Relaxed structures from a DFT study of the aqueous cleavage of the Si-N bond of Si(NH2)3-NH2 (a cluster model of silicon nitride) by water (helped by H2PO4⁻); 3 further explicit waters

They can include metastable forms and fragments. Learned potentials proposed many of the starting structures.

The reactants' complex (18 H, 4 N, 8 O, 1 P and 1 Si atoms, charge -1, singlet), relaxed in B3LYP-D4 in a continuum of water:
32
pbc="F F F"
N 0.843 -0.217 -1.05
Si -0.129 0.892 -2.122
N -1.197 1.597 -0.971
N 1.085 1.749 -2.946
N -1.091 0.096 -3.257
O -0.295 2.088 1.872
O -1.01 -0.425 2.325
P -1.78 -1.284 1.308
O -0.818 -1.912 0.28
O -2.734 -0.268 0.461
O -2.725 -2.277 1.943
O 1.594 -1.072 2.713
O 1.381 -3.248 0.944
O 2.171 1.104 1.095
H 1.39 0.294 -0.314
H 1.518 -0.774 -1.584
H -0.796 2.002 -0.119
H -1.892 2.243 -1.347
H 0.842 2.376 -3.71
H 1.923 2.07 -2.464
H -0.719 -0.266 -4.131
H -1.989 -0.316 -3.016
H -0.418 2.598 2.686
H -0.617 1.16 2.075
H 0.21 -0.896 -0.529
H -2.21 0.387 -0.08
H 1.677 -1.888 2.172
H 0.628 -0.846 2.622
H 0.511 -2.813 0.711
H 1.143 -4.081 1.377
H 2.125 0.31 1.682
H 1.378 1.617 1.375

The products' complex (18 H, 4 N, 8 O, 1 P and 1 Si atoms, charge -1, singlet), relaxed in B3LYP-D4 in a continuum of water:
32
pbc="F F F"
N 2.923 1.116 -0.065
Si 1.614 -0.406 -0.142
N 2.925 -1.47 -0.384
N 0.366 -1.922 -0.197
N -2.134 0.01 2.673
O -0.374 2.299 1.347
O -2.304 -0.778 0.121
P -2.678 0.44 -0.897
O -2.851 -0.241 -2.25
O -3.923 1.124 -0.362
O -1.455 1.39 -0.892
O 0.857 0.34 -1.415
O -0.554 -1.094 -3.412
O 1.065 -0.018 1.379
H 2.43 1.997 0.104
H 3.615 1.02 0.685
H 2.823 -2.474 -0.501
H -2.257 -0.483 1.102
H -0.605 -1.574 -0.102
H 0.517 -2.591 0.564
H 0.631 0.866 1.467
H -1.584 -0.62 3.261
H -0.057 0.744 -1.23
H -1.646 0.91 2.661
H 0.096 -0.669 -2.816
H 3.442 1.24 -0.94
H 0.405 -2.451 -1.074
H -0.842 2.022 0.503
H -1.421 -0.809 -3.014
H 3.897 -1.181 -0.443
H 0.109 3.107 1.122
H -3.028 0.155 3.148

An intermediate (18 H, 4 N, 8 O, 1 P and 1 Si atoms, charge -1, singlet), relaxed in B3LYP-D4 in a continuum of water:
32
pbc="F F F"
N 1.037 0.135 1.755
Si 0.84 -0.796 0.291
N 1.493 -2.359 0.02
N 2.492 0.021 -0.424
N -0.811 -1.578 0.959
O -2.727 0.528 1.707
O 0.022 -0.094 -0.973
P -1.066 0.923 -1.582
O -1.687 1.696 -0.408
O -2.09 0.046 -2.3
O -0.288 1.842 -2.519
O 1.786 2.846 -1.062
O 0.143 2.799 1.232
O -2.296 -2.458 -1.437
H 0.506 -0.146 2.577
H 1.985 0.367 2.048
H 2.413 -2.534 -0.372
H 1.004 -3.223 0.235
H 2.716 -0.364 -1.346
H 3.326 -0.107 0.157
H -0.67 -2.26 1.711
H -1.309 -2.059 0.189
H -3.62 0.225 1.485
H -2.389 0.977 0.875
H -2.215 -1.523 -1.79
H 0.489 1.915 1.512
H 1.065 2.518 -1.663
H 1.312 2.968 -0.209
H -1.476 -0.869 1.318
H -0.588 2.523 0.618
H -1.758 -2.998 -2.035
H 2.361 1.038 -0.57

An intermediate (18 H, 4 N, 8 O, 1 P and 1 Si atoms, charge -1, singlet), relaxed in B3LYP-D4 in a continuum of water:
32
pbc="F F F"
N -1.316 -1.976 -0.904
Si -1.008 -0.037 -0.672
N -1.824 0.272 -2.149
N -0.658 1.862 -0.439
N -1.776 -0.124 0.894
O 0.122 -1.15 2.764
O 0.62 -0.348 -0.761
P 2.104 -0.408 -0.141
O 2.521 -1.874 -0.209
O 2.95 0.504 -1.025
O 2.022 0.096 1.308
O 1.59 2.428 -2.258
O 0.825 2.323 2.06
O 0.55 -3.314 0.994
H -2.296 -2.269 -0.844
H -0.971 -2.291 -1.815
H -1.924 1.196 -2.557
H -2.207 -0.45 -2.752
H -1.494 2.448 -0.512
H 0.021 2.187 -1.15
H -2.498 -0.83 1.031
H -2.093 0.745 1.32
H 0.35 -2.689 1.727
H 0.912 -0.729 2.332
H 1.311 1.489 1.788
H -0.781 -2.515 -0.199
H 2.047 3.26 -2.07
H 2.131 1.723 -1.792
H -0.608 -0.799 2.195
H 0.295 2.061 2.827
H 1.305 -2.863 0.529
H -0.223 2.072 0.477

An intermediate (18 H, 4 N, 8 O, 1 P and 1 Si atoms, charge -1, singlet), relaxed in B3LYP-D4 in a continuum of water:
32
pbc="F F F"
N 0.558 1.72 -2.122
Si -0.31 1.969 -0.278
N -0.421 3.644 -0.669
N -1.493 0.757 -0.827
N -0.995 2.048 1.399
O 1.338 -4.362 1.265
O 1.86 -1.21 -0.199
P 0.917 -1.901 -1.304
O 1.051 -1.163 -2.609
O 1.236 -3.369 -1.267
O -0.573 -1.71 -0.746
O -0.364 -0.102 3.084
O 1.19 1.332 0.259
O -0.81 -2.63 1.863
H 0.771 0.731 -2.338
H -0.028 2.068 -2.886
H -0.136 4.079 -1.541
H -0.846 4.308 -0.029
H -2.335 0.706 -0.252
H -1.795 0.836 -1.799
H -0.639 0.6 2.427
H -0.567 2.769 1.984
H 1.074 -5.294 1.232
H 1.321 -4.056 0.319
H -0.5 -0.967 2.641
H 1.443 2.231 -2.179
H -0.929 -0.726 -0.782
H 1.226 1.27 1.226
H -2 2.229 1.429
H 1.661 -0.239 -0.067
H -0.842 -2.297 0.939
H -0.065 -3.271 1.826

An intermediate (18 H, 4 N, 8 O, 1 P and 1 Si atoms, charge -1, singlet), relaxed in B3LYP-D4 in a continuum of water:
32
pbc="F F F"
N -1.535 1.174 -0.602
Si 0.171 1.544 -0.907
N 1.346 1.174 0.369
N 0.682 1.904 -2.546
N 0.336 -0.445 -1.405
O 1.534 -3.598 1.377
O -0.48 -1.865 0.994
P -0.895 -1 2.17
O 0.314 -0.021 2.538
O -2.085 -0.043 1.709
O -1.316 -1.704 3.428
O -1.63 1.772 -4.17
O 0.35 -3.859 3.967
O -0.076 3.192 -0.416
H -1.973 0.511 -1.242
H -2.121 2.009 -0.578
H 2.08 0.503 0.14
H 1.796 1.998 0.769
H 1.005 2.855 -2.717
H 1.294 1.252 -3.035
H -0.253 -0.701 -2.202
H 0.05 -1.038 -0.605
H 2.351 -3.08 1.431
H 0.818 -2.928 1.201
H 0.705 0.453 1.713
H -1.874 0.448 0.823
H 0.727 3.729 -0.373
H -0.827 1.821 -3.581
H -2.369 1.639 -3.558
H -0.27 -3.103 3.838
H 0.854 -3.873 3.126
H 1.29 -0.719 -1.656

An intermediate (18 H, 4 N, 8 O, 1 P and 1 Si atoms, charge -1, singlet), relaxed in B3LYP-D4 in a continuum of water:
32
pbc="F F F"
N 0.691 1.537 -1.642
Si -0.553 1.917 -0.17
N -0.695 3.544 -0.692
N -1.567 0.586 -0.686
N -1.84 2.308 1.304
O 1.557 -4.351 2.349
O 1.794 -0.796 0.749
P 1.144 -1.783 -0.235
O 1.258 -1.263 -1.671
O 1.622 -3.214 -0.055
O -0.444 -1.827 0.126
O 1.822 -1.691 3.323
O 0.582 1.541 0.982
O -0.83 -1.126 -3.351
H 1.55 2.085 -1.547
H 0.974 0.533 -1.675
H -1.278 4.243 -0.242
H -0.193 3.929 -1.487
H -2.543 0.58 -0.39
H -1.528 0.306 -1.667
H -2.016 1.472 1.87
H -1.459 3.009 1.948
H 0.668 -4.716 2.467
H 1.552 -3.943 1.434
H 1.718 -2.651 3.152
H 0.304 1.759 -2.565
H -0.895 -0.957 -0.093
H 1.813 -1.31 2.407
H -2.753 2.655 0.993
H 1.079 0.676 0.879
H -0.075 -1.234 -2.71
H -1.459 -1.819 -3.104

An intermediate (18 H, 4 N, 8 O, 1 P and 1 Si atoms, charge -1, singlet), relaxed in B3LYP-D4 in a continuum of water:
32
pbc="F F F"
N -1.02 -0.569 -0.26
Si 0.507 -1.157 0.381
N 0.641 -1.208 2.121
N 1.657 -1.874 -0.729
N -0.395 -3.006 0.508
O -1.161 3.027 1.281
O 2.993 1.671 -1.044
P 1.557 1.639 -0.609
O 1.279 0.425 0.344
O 0.526 1.663 -1.731
O 1.33 2.918 0.339
O -1.842 2.871 -1.401
O 0.813 -0.685 -3.228
O -1.827 0.482 2.18
H -0.918 0.241 -0.87
H -1.652 -1.232 -0.705
H 1.343 -0.603 2.54
H 0.599 -2.09 2.626
H 2.579 -1.44 -0.754
H 1.765 -2.885 -0.773
H 0.215 -3.714 0.927
H -1.244 -2.977 1.081
H -1.384 2.15 1.678
H 0.411 2.96 0.74
H -1.743 0.133 1.246
H -0.974 2.409 -1.565
H -2.521 2.211 -1.603
H -1.561 2.999 0.38
H 1.092 -1.22 -2.445
H 0.667 0.201 -2.825
H -1.056 0.028 2.581
H -0.674 -3.369 -0.408

An intermediate (18 H, 4 N, 8 O, 1 P and 1 Si atoms, charge -1, singlet), relaxed in B3LYP-D4 in a continuum of water:
32
pbc="F F F"
N 2.318 -0.048 -0.808
Si 0.353 -0.275 -0.77
N 0.497 -2.026 -0.293
N 0.201 -0.66 -2.499
N -1.599 -0.262 -0.435
O -1.442 -0.536 2.72
O 0.247 1.453 -1.078
P -0.212 2.74 -0.24
O 0.158 3.964 -1.051
O 0.546 2.643 1.107
O -1.73 2.596 -0.012
O -2.622 1.856 2.347
O 0.579 0.134 1.119
O 2.921 -3.073 -0.899
H 2.802 -0.942 -0.953
H 2.698 0.361 0.05
H 0.351 -2.221 0.697
H -0.173 -2.609 -0.799
H 0.678 -1.5 -2.823
H 0.403 0.097 -3.148
H -1.902 -0.815 0.37
H -2.068 -0.642 -1.26
H -1.926 0.333 2.657
H -1.201 -0.634 3.653
H 0.627 1.164 1.259
H 2.584 0.574 -1.575
H -2.282 2.158 1.446
H -3.586 1.814 2.255
H -1.933 0.707 -0.297
H -0.128 -0.192 1.744
H 2.858 -3.422 -1.801
H 1.984 -2.736 -0.682

An intermediate (18 H, 4 N, 8 O, 1 P and 1 Si atoms, charge -1, singlet), relaxed in B3LYP-D4 in a continuum of water:
32
pbc="F F F"
N 2.048 -0.378 -0.274
Si 0.324 -0.602 -0.754
N -1.614 -0.859 -1.23
N 0.35 0.658 -2.259
N 0.67 -2.018 -1.793
O 1.262 0.867 3.665
O -0.139 0.756 0.254
P -1.311 1.118 1.277
O -1.752 -0.222 1.908
O -0.706 2.068 2.308
O -2.446 1.749 0.465
O -1.94 2.505 -2.018
O 2.147 -1.405 2.244
O -0.126 -1.755 0.783
H 2.276 -1.012 1.322
H 2.3 0.594 -0.098
H -2.019 -1.673 -0.76
H -2.199 -0.055 -0.975
H 0.335 0.167 -3.156
H 1.214 1.208 -2.243
H 1.843 -0.64 2.784
H -0.054 -2.734 -1.851
H 0.514 1.32 3.173
H 0.887 0.633 4.526
H 0.66 -1.816 1.386
H 2.733 -0.756 -0.929
H -2.125 2.268 -1.06
H -1.663 3.433 -2
H 1.535 -2.504 -1.559
H -1.741 -1.015 -2.234
H -0.833 -1.239 1.345
H -0.43 1.339 -2.246

An intermediate (18 H, 4 N, 8 O, 1 P and 1 Si atoms, charge -1, singlet), relaxed in B3LYP-D4 in a continuum of water:
32
pbc="F F F"
N -1.387 0.545 0.593
Si -0.445 -0.567 -0.776
N -0.072 -1.782 0.548
N -2.3 -1.448 -1.043
N -0.958 0.688 -2.025
O 1.397 -0.461 3.571
O 1.073 0.327 -0.521
P 1.842 1.264 0.456
O 2.002 2.648 -0.352
O 3.236 0.741 0.701
O 1.009 1.521 1.705
O -0.367 3.193 -1.381
O 2.536 -1.948 1.354
O 0.214 -1.62 -2.001
H -1.94 1.299 0.179
H -2.011 0.017 1.208
H -0.472 -1.588 1.467
H -0.372 -2.729 0.314
H -3.093 -0.799 -1.071
H -2.517 -2.142 -0.322
H 1.223 0.293 2.955
H -1.929 0.631 -2.335
H -0.666 0.992 1.19
H 1.828 -1.112 2.979
H 2.919 -1.081 1.098
H -0.643 2.215 -1.616
H 1.117 2.943 -0.735
H -0.977 3.473 -0.682
H -0.402 0.575 -2.874
H 1.588 -1.906 0.994
H 0.867 -2.235 -1.641
H -2.299 -1.947 -1.936

An intermediate (18 H, 4 N, 8 O, 1 P and 1 Si atoms, charge -1, singlet), relaxed in B3LYP-D4 in a continuum of water:
32
pbc="F F F"
N 1.481 0.687 -1.59
Si 0.579 0.807 0.162
N -0.286 2.342 -0.303
N -0.948 -0.181 -0.623
N -0.39 0.672 1.864
O -0.211 -1.769 -3.258
O 1.355 -0.712 0.587
P 1.376 -2.219 0.036
O 1.729 -2.133 -1.462
O 2.412 -2.966 0.855
O -0.055 -2.769 0.216
O -1.385 -2.091 2.383
O 1.866 1.719 0.875
O -2.351 3.005 1.324
H 1.759 -0.295 -1.772
H 0.928 1.013 -2.386
H -0.708 2.323 -1.233
H 0.345 3.145 -0.3
H -1.848 0.239 -0.373
H -0.927 -0.246 -1.647
H -0.747 -0.275 2.076
H 0.249 0.914 2.626
H 0.492 -1.959 -2.573
H -0.882 -2.453 -3.121
H -0.847 -2.407 1.595
H 2.329 1.258 -1.569
H -0.947 -1.163 -0.295
H -0.958 -2.484 3.157
H -1.18 1.325 1.93
H 2.532 1.148 1.28
H -3.16 2.729 0.869
H -1.599 2.794 0.671
